Relaxed structures from a DFT study of SiCl3 adsorbed on Si-terminated tetragonal MoSi2(112) precovered with 7.3 N per nm²

They can include metastable forms and reference structures, such as a clean host or a free molecule. Learned potentials proposed many of the starting structures, and made any amorphous part.

A slab (Cl3Mo24N9Si61), relaxed in rev-vdW-DF2 with the first 48 atoms held:
97
Lattice="12.8556 0 0 -3.222 9.6417 0 0 0 25" pbc="T T F"
Si 3.178 3.18 6
Si 9.606 3.18 6
Si -0.039 6.394 6
Si 6.389 6.394 6
Si 3.172 9.608 6
Si 9.6 9.608 6
Si 5.609 2.397 6.673
Si 12.036 2.397 6.673
Si 2.392 5.611 6.673
Si 8.82 5.611 6.673
Si -0.825 8.825 6.673
Si 5.603 8.825 6.673
Mo 1.581 1.583 7.321
Mo 8.009 1.583 7.321
Mo 4.793 4.797 7.321
Mo 11.22 4.797 7.321
Mo 1.576 8.011 7.321
Mo 8.004 8.011 7.321
Si 3.982 0.769 7.968
Si 10.41 0.769 7.968
Si 0.765 3.983 7.968
Si 7.193 3.983 7.968
Si 3.977 7.197 7.968
Si 10.404 7.197 7.968
Si 3.196 3.199 8.641
Si 9.624 3.199 8.641
Si -0.02 6.413 8.641
Si 6.407 6.413 8.641
Si 3.191 9.627 8.641
Si 9.619 9.627 8.641
Mo 5.597 2.385 9.289
Mo 12.024 2.385 9.289
Mo 2.38 5.599 9.289
Mo 8.808 5.599 9.289
Mo -0.836 8.813 9.289
Mo 5.591 8.813 9.289
Si 1.57 1.571 9.937
Si 7.997 1.571 9.937
Si 4.781 4.785 9.937
Si 11.209 4.785 9.937
Si 1.564 7.999 9.937
Si 7.992 7.999 9.937
Si 4 0.787 10.609
Si 10.428 0.787 10.609
Si 0.784 4.001 10.609
Si 7.212 4.001 10.609
Si 3.995 7.215 10.609
Si 10.423 7.215 10.609
Mo 6.377 6.395 11.217
Mo 9.626 9.625 11.242
Mo 3.165 3.191 11.251
Mo 9.631 3.177 11.297
Mo -0.026 6.433 11.303
Mo 3.205 9.624 11.28
Si 5.585 2.37 11.938
Si 2.365 5.669 11.92
Si -0.797 8.822 11.938
Si 5.594 8.78 11.91
Si 12.016 2.348 11.974
Si 8.778 5.59 11.981
Si 4.789 4.798 12.433
Si 8.012 8.02 12.371
Si 1.619 1.654 12.5
Si 7.976 1.732 12.47
Si 11.201 4.806 12.576
Si 1.678 8.108 12.725
Mo 7.131 4.046 13.145
Mo 0.776 4.047 13.198
Mo 4.057 7.113 13.218
Mo 10.361 7.276 13.177
Mo 10.456 0.661 13.253
Mo 4.055 0.838 13.282
Si 2.997 3.397 13.792
Si -0.356 6.478 13.907
Si 9.25 9.26 14.099
N 8.523 1.317 14.152
Si 5.94 5.837 14.275
Si 7.278 0.049 14.389
Si 9.443 2.866 14.434
Si -1.176 9.515 14.497
Si 5.684 2.473 14.591
Si 8.692 5.932 14.559
N 5.783 0.744 14.738
Si -0.272 2.343 14.686
Si 2.447 5.763 14.675
N 3.968 2.492 14.807
Si 6.543 8.392 14.764
N 10.904 2.165 14.938
N 8.627 4.245 14.938
N 0.728 5.63 14.859
N 0.553 0.774 15.038
N 7.183 6.796 15.093
N 4.835 8.351 15.053
Si 3.016 5.158 16.891
Cl 5.082 4.877 17.087
Cl 2.064 3.488 17.631
Cl 2.534 6.766 18.085

A slab (Cl3Mo24N9Si61), relaxed in rev-vdW-DF2 with the first 48 atoms held:
97
Lattice="12.8556 0 0 -3.222 9.6417 0 0 0 25" pbc="T T F"
Si 3.178 3.18 6
Si 9.606 3.18 6
Si -0.039 6.394 6
Si 6.389 6.394 6
Si 3.172 9.608 6
Si 9.6 9.608 6
Si 5.609 2.397 6.673
Si 12.036 2.397 6.673
Si 2.392 5.611 6.673
Si 8.82 5.611 6.673
Si -0.825 8.825 6.673
Si 5.603 8.825 6.673
Mo 1.581 1.583 7.321
Mo 8.009 1.583 7.321
Mo 4.793 4.797 7.321
Mo 11.22 4.797 7.321
Mo 1.576 8.011 7.321
Mo 8.004 8.011 7.321
Si 3.982 0.769 7.968
Si 10.41 0.769 7.968
Si 0.765 3.983 7.968
Si 7.193 3.983 7.968
Si 3.977 7.197 7.968
Si 10.404 7.197 7.968
Si 3.196 3.199 8.641
Si 9.624 3.199 8.641
Si -0.02 6.413 8.641
Si 6.407 6.413 8.641
Si 3.191 9.627 8.641
Si 9.619 9.627 8.641
Mo 5.597 2.385 9.289
Mo 12.024 2.385 9.289
Mo 2.38 5.599 9.289
Mo 8.808 5.599 9.289
Mo -0.836 8.813 9.289
Mo 5.591 8.813 9.289
Si 1.57 1.571 9.937
Si 7.997 1.571 9.937
Si 4.781 4.785 9.937
Si 11.209 4.785 9.937
Si 1.564 7.999 9.937
Si 7.992 7.999 9.937
Si 4 0.787 10.609
Si 10.428 0.787 10.609
Si 0.784 4.001 10.609
Si 7.212 4.001 10.609
Si 3.995 7.215 10.609
Si 10.423 7.215 10.609
Mo 3.17 3.178 11.214
Mo 9.609 9.608 11.245
Mo 9.589 3.219 11.323
Mo -0.001 6.391 11.328
Mo 6.415 6.416 11.255
Mo 3.192 9.613 11.362
Si 5.57 2.38 11.934
Si 12.007 2.416 11.922
Si 2.41 5.576 11.908
Si 8.812 5.674 11.861
Si -0.789 8.793 11.904
Si 5.62 8.83 11.935
Si 1.596 1.58 12.418
Si 4.794 4.816 12.371
Si 8.051 8.086 12.519
Si 8.068 1.646 12.732
Si -1.557 4.855 12.663
Si 1.647 8.065 12.741
Mo 3.937 0.793 13.179
Mo 10.482 0.83 13.239
Mo 0.808 3.903 13.209
Mo 7.089 4.066 13.188
Mo 4.047 7.173 13.194
Mo -2.39 7.258 13.213
Si -3.011 9.492 13.777
Si 9.485 3.676 13.925
Si 0.369 6.264 14.002
Si 6.52 0.141 14.056
Si 6.039 6.089 14.051
Si 2.727 2.681 14.22
Si -0.793 2.489 14.633
Si 5.386 2.867 14.569
Si 6.072 8.727 14.64
N 8.485 4.834 14.694
Si 3.189 5.352 14.687
Si -0.702 8.88 14.681
N 12.131 0.765 14.801
N 10.338 2.5 14.767
Si 8.643 6.556 14.82
N -0.852 7.141 14.77
N 4.348 8.669 14.843
N 5.426 1.165 14.892
N 1.483 5.304 14.87
N 3.87 3.74 15.046
N 6.981 7.186 15.057
Si -1.287 9.411 16.902
Cl 1.667 1.826 17.131
Cl 9.889 8.45 17.628
Cl 0.314 8.881 18.084

A slab (Cl3Mo24N9Si61), relaxed in rev-vdW-DF2 with the first 48 atoms held:
97
Lattice="12.8556 0 0 -3.222 9.6417 0 0 0 25" pbc="T T F"
Si 3.178 3.18 6
Si 9.606 3.18 6
Si -0.039 6.394 6
Si 6.389 6.394 6
Si 3.172 9.608 6
Si 9.6 9.608 6
Si 5.609 2.397 6.673
Si 12.036 2.397 6.673
Si 2.392 5.611 6.673
Si 8.82 5.611 6.673
Si -0.825 8.825 6.673
Si 5.603 8.825 6.673
Mo 1.581 1.583 7.321
Mo 8.009 1.583 7.321
Mo 4.793 4.797 7.321
Mo 11.22 4.797 7.321
Mo 1.576 8.011 7.321
Mo 8.004 8.011 7.321
Si 3.982 0.769 7.968
Si 10.41 0.769 7.968
Si 0.765 3.983 7.968
Si 7.193 3.983 7.968
Si 3.977 7.197 7.968
Si 10.404 7.197 7.968
Si 3.196 3.199 8.641
Si 9.624 3.199 8.641
Si -0.02 6.413 8.641
Si 6.407 6.413 8.641
Si 3.191 9.627 8.641
Si 9.619 9.627 8.641
Mo 5.597 2.385 9.289
Mo 12.024 2.385 9.289
Mo 2.38 5.599 9.289
Mo 8.808 5.599 9.289
Mo -0.836 8.813 9.289
Mo 5.591 8.813 9.289
Si 1.57 1.571 9.937
Si 7.997 1.571 9.937
Si 4.781 4.785 9.937
Si 11.209 4.785 9.937
Si 1.564 7.999 9.937
Si 7.992 7.999 9.937
Si 4 0.787 10.609
Si 10.428 0.787 10.609
Si 0.784 4.001 10.609
Si 7.212 4.001 10.609
Si 3.995 7.215 10.609
Si 10.423 7.215 10.609
Mo 3.157 3.201 11.234
Mo 6.407 6.396 11.225
Mo 9.638 9.608 11.233
Mo 9.603 3.21 11.337
Mo 0.004 6.406 11.339
Mo 3.198 9.619 11.264
Si 12.008 2.411 11.895
Si 2.42 5.641 11.882
Si 8.796 5.612 11.947
Si -0.783 8.822 11.917
Si 5.564 2.355 11.951
Si 5.627 8.777 11.967
Si 4.795 4.837 12.379
Si 1.589 1.548 12.458
Si 8.133 1.51 12.469
Si 8.08 8.044 12.466
Si 11.234 4.842 12.674
Si 1.719 8.154 12.784
Mo 10.548 0.705 13.133
Mo 3.925 0.844 13.216
Mo 0.802 3.931 13.199
Mo 7.07 3.995 13.229
Mo 4.075 7.204 13.236
Mo -2.425 7.267 13.195
Si 9.602 9.578 13.837
Si 0.292 6.378 13.918
Si 6.052 6.046 14.079
N 7.863 2.058 14.185
Si 2.695 2.733 14.239
Si 9.311 3.154 14.315
Si -0.629 2.292 14.41
Si 5.219 2.949 14.565
Si 6.166 8.611 14.569
Si 6.909 0.67 14.74
N 1.389 5.325 14.727
Si 3.119 5.461 14.73
Si 8.693 6.279 14.727
Si -0.814 8.976 14.656
N -0.892 7.23 14.781
N 10.599 2.24 14.903
N 8.545 4.577 14.895
N 4.49 8.849 15.001
N 5.371 1.278 15.065
N 3.76 3.843 15.106
N 7.08 7.068 15.052
Si -1.466 9.497 16.861
Cl 1.552 1.919 17.12
Cl 9.563 8.658 17.381
Cl -0.053 8.853 18.209

A slab (Cl3Mo24N9Si61), relaxed in rev-vdW-DF2 with the first 48 atoms held:
97
Lattice="12.8556 0 0 -3.222 9.6417 0 0 0 25" pbc="T T F"
Si 3.178 3.18 6
Si 9.606 3.18 6
Si -0.039 6.394 6
Si 6.389 6.394 6
Si 3.172 9.608 6
Si 9.6 9.608 6
Si 5.609 2.397 6.673
Si 12.036 2.397 6.673
Si 2.392 5.611 6.673
Si 8.82 5.611 6.673
Si -0.825 8.825 6.673
Si 5.603 8.825 6.673
Mo 1.581 1.583 7.321
Mo 8.009 1.583 7.321
Mo 4.793 4.797 7.321
Mo 11.22 4.797 7.321
Mo 1.576 8.011 7.321
Mo 8.004 8.011 7.321
Si 3.982 0.769 7.968
Si 10.41 0.769 7.968
Si 0.765 3.983 7.968
Si 7.193 3.983 7.968
Si 3.977 7.197 7.968
Si 10.404 7.197 7.968
Si 3.196 3.199 8.641
Si 9.624 3.199 8.641
Si -0.02 6.413 8.641
Si 6.407 6.413 8.641
Si 3.191 9.627 8.641
Si 9.619 9.627 8.641
Mo 5.597 2.385 9.289
Mo 12.024 2.385 9.289
Mo 2.38 5.599 9.289
Mo 8.808 5.599 9.289
Mo -0.836 8.813 9.289
Mo 5.591 8.813 9.289
Si 1.57 1.571 9.937
Si 7.997 1.571 9.937
Si 4.781 4.785 9.937
Si 11.209 4.785 9.937
Si 1.564 7.999 9.937
Si 7.992 7.999 9.937
Si 4 0.787 10.609
Si 10.428 0.787 10.609
Si 0.784 4.001 10.609
Si 7.212 4.001 10.609
Si 3.995 7.215 10.609
Si 10.423 7.215 10.609
Mo 3.178 3.19 11.242
Mo 6.382 6.388 11.216
Mo -0.054 6.446 11.334
Mo 3.195 9.601 11.325
Mo 9.633 9.622 11.257
Mo 9.627 3.187 11.36
Si 5.639 2.369 11.923
Si 12.056 2.379 11.934
Si 2.358 5.647 11.897
Si 8.778 5.599 11.936
Si 5.619 8.785 11.897
Si -0.81 8.887 11.869
Si 4.824 4.773 12.418
Si 8.004 8.028 12.369
Si 1.642 1.654 12.526
Si 8.087 1.642 12.723
Si -1.618 4.866 12.683
Si 1.642 8.111 12.741
Mo 10.473 0.731 13.197
Mo 0.783 4.041 13.189
Mo 7.178 4.004 13.195
Mo 4.027 7.091 13.188
Mo 10.308 7.282 13.183
Mo 4.047 0.89 13.263
Si 3.02 3.436 13.77
Si -0.159 6.802 13.935
Si 9.245 9.295 14.049
Si 3.66 9.479 13.988
Si 9.772 3.327 14.063
Si 5.959 5.885 14.212
Si 8.608 6.055 14.547
Si 5.728 2.464 14.618
Si -0.297 2.305 14.666
Si 2.41 5.722 14.681
N -1.153 7.954 14.729
Si 6.43 8.546 14.709
Si 2.209 0.035 14.796
N 5.691 0.737 14.767
N 10.835 2.231 14.85
N 4.014 2.589 14.794
N 0.677 5.601 14.772
N 8.692 4.361 14.894
N 4.719 8.455 14.852
N 0.568 0.734 15.055
N 7.102 6.934 15.052
Si 2.958 5.152 16.904
Cl 5.017 4.918 17.138
Cl 2.017 3.464 17.625
Cl 2.408 6.755 18.074

A slab (Mo24N9Si60), relaxed in rev-vdW-DF2 with the first 48 atoms held:
93
Lattice="12.8556 0 0 -3.222 9.6417 0 0 0 25" pbc="T T F"
Si 3.178 3.18 6
Si 9.606 3.18 6
Si -0.039 6.394 6
Si 6.389 6.394 6
Si 3.172 9.608 6
Si 9.6 9.608 6
Si 5.609 2.397 6.673
Si 12.036 2.397 6.673
Si 2.392 5.611 6.673
Si 8.82 5.611 6.673
Si -0.825 8.825 6.673
Si 5.603 8.825 6.673
Mo 1.581 1.583 7.321
Mo 8.009 1.583 7.321
Mo 4.793 4.797 7.321
Mo 11.22 4.797 7.321
Mo 1.576 8.011 7.321
Mo 8.004 8.011 7.321
Si 3.982 0.769 7.968
Si 10.41 0.769 7.968
Si 0.765 3.983 7.968
Si 7.193 3.983 7.968
Si 3.977 7.197 7.968
Si 10.404 7.197 7.968
Si 3.196 3.199 8.641
Si 9.624 3.199 8.641
Si -0.02 6.413 8.641
Si 6.407 6.413 8.641
Si 3.191 9.627 8.641
Si 9.619 9.627 8.641
Mo 5.597 2.385 9.289
Mo 12.024 2.385 9.289
Mo 2.38 5.599 9.289
Mo 8.808 5.599 9.289
Mo -0.836 8.813 9.289
Mo 5.591 8.813 9.289
Si 1.57 1.571 9.937
Si 7.997 1.571 9.937
Si 4.781 4.785 9.937
Si 11.209 4.785 9.937
Si 1.564 7.999 9.937
Si 7.992 7.999 9.937
Si 4 0.787 10.609
Si 10.428 0.787 10.609
Si 0.784 4.001 10.609
Si 7.212 4.001 10.609
Si 3.995 7.215 10.609
Si 10.423 7.215 10.609
Mo 6.377 6.391 11.228
Mo 9.626 9.623 11.244
Mo 3.164 3.195 11.262
Mo 9.627 3.175 11.305
Mo -0.028 6.433 11.312
Mo 3.204 9.624 11.28
Si 5.586 2.366 11.944
Si 2.365 5.666 11.891
Si -0.801 8.822 11.939
Si 5.585 8.783 11.911
Si 12.015 2.341 11.965
Si 8.781 5.589 11.977
Si 4.787 4.788 12.432
Si 8.009 8.018 12.371
Si 1.621 1.652 12.499
Si 7.976 1.718 12.465
Si 11.2 4.798 12.568
Si 1.657 8.129 12.703
Mo 7.132 4.045 13.146
Mo 0.772 4.035 13.184
Mo 4.071 7.132 13.237
Mo 10.364 7.273 13.18
Mo 10.456 0.668 13.253
Mo 4.049 0.842 13.288
Si 2.992 3.412 13.826
Si -0.379 6.415 13.931
Si 9.254 9.26 14.088
N 8.52 1.329 14.153
Si 6.025 5.913 14.163
Si 7.281 0.062 14.406
Si 9.444 2.879 14.418
Si 2.38 5.817 14.44
Si -1.177 9.51 14.496
Si 5.676 2.47 14.598
Si 8.71 5.939 14.57
Si -0.289 2.323 14.653
N 5.782 0.745 14.758
N 3.961 2.497 14.835
Si 6.563 8.422 14.786
N 10.895 2.171 14.947
N 8.633 4.254 14.941
N 0.754 5.649 14.921
N 0.55 0.772 15.037
N 7.208 6.821 15.108
N 4.857 8.371 15.06
